Relaxed crystal structures

Al2Mo4O9 (P-3c1), relaxed in r2SCAN+U:
{"group": "P-3c1", "cell": {"a": 5.175, "c": 13.881}, "sites": [["Al", "4c", 0, 0, 0.3466], ["Mo", "4d", "1/3", "2/3", 0.0114], ["Mo", "4d", "1/3", "2/3", 0.3139], ["O", "6f", 0.2769, 0, 0.25], ["O", "12g", 0.3299, 0.3118, 0.0888]]}

Ga2Mo4O9 (P-3c1), relaxed in r2SCAN+U:
{"group": "P-3c1", "cell": {"a": 5.138, "c": 14.724}, "sites": [["Ga", "4d", "1/3", "2/3", 0.02], ["Mo", "4c", 0, 0, 0.3495], ["Mo", "4d", "1/3", "2/3", 0.3256], ["O", "6f", 0.3079, 0, 0.25], ["O", "12g", 0.367, 0.347, 0.0757]]}

Ga2Mo4O9 (P-3c1), relaxed in r2SCAN+U:
{"group": "P-3c1", "cell": {"a": 5.253, "c": 14.052}, "sites": [["Ga", "4c", 0, 0, 0.3496], ["Mo", "4d", "1/3", "2/3", 0.0121], ["Mo", "4d", "1/3", "2/3", 0.3142], ["O", "6f", 0.2859, 0, 0.25], ["O", "12g", 0.3418, 0.3204, 0.0872]]}

Ga2Mo4O9 (P-3), relaxed in r2SCAN+U:
{"group": "P-3", "cell": {"a": 5.135, "c": 14.725}, "sites": [["Mo", "2d", "1/3", "2/3", 0.0134], ["Ga", "2c", 0, 0, 0.1422], ["Ga", "2d", "1/3", "2/3", 0.8182], ["Mo", "2c", 0, 0, 0.3364], ["Mo", "2d", "1/3", "2/3", 0.3129], ["Mo", "2d", "1/3", "2/3", 0.5104], ["O", "6g", 0.3549, 0.3184, 0.0864], ["O", "6g", 0.3131, 0.0124, 0.2377], ["O", "6g", 0.022, 0.6654, 0.4121]]}
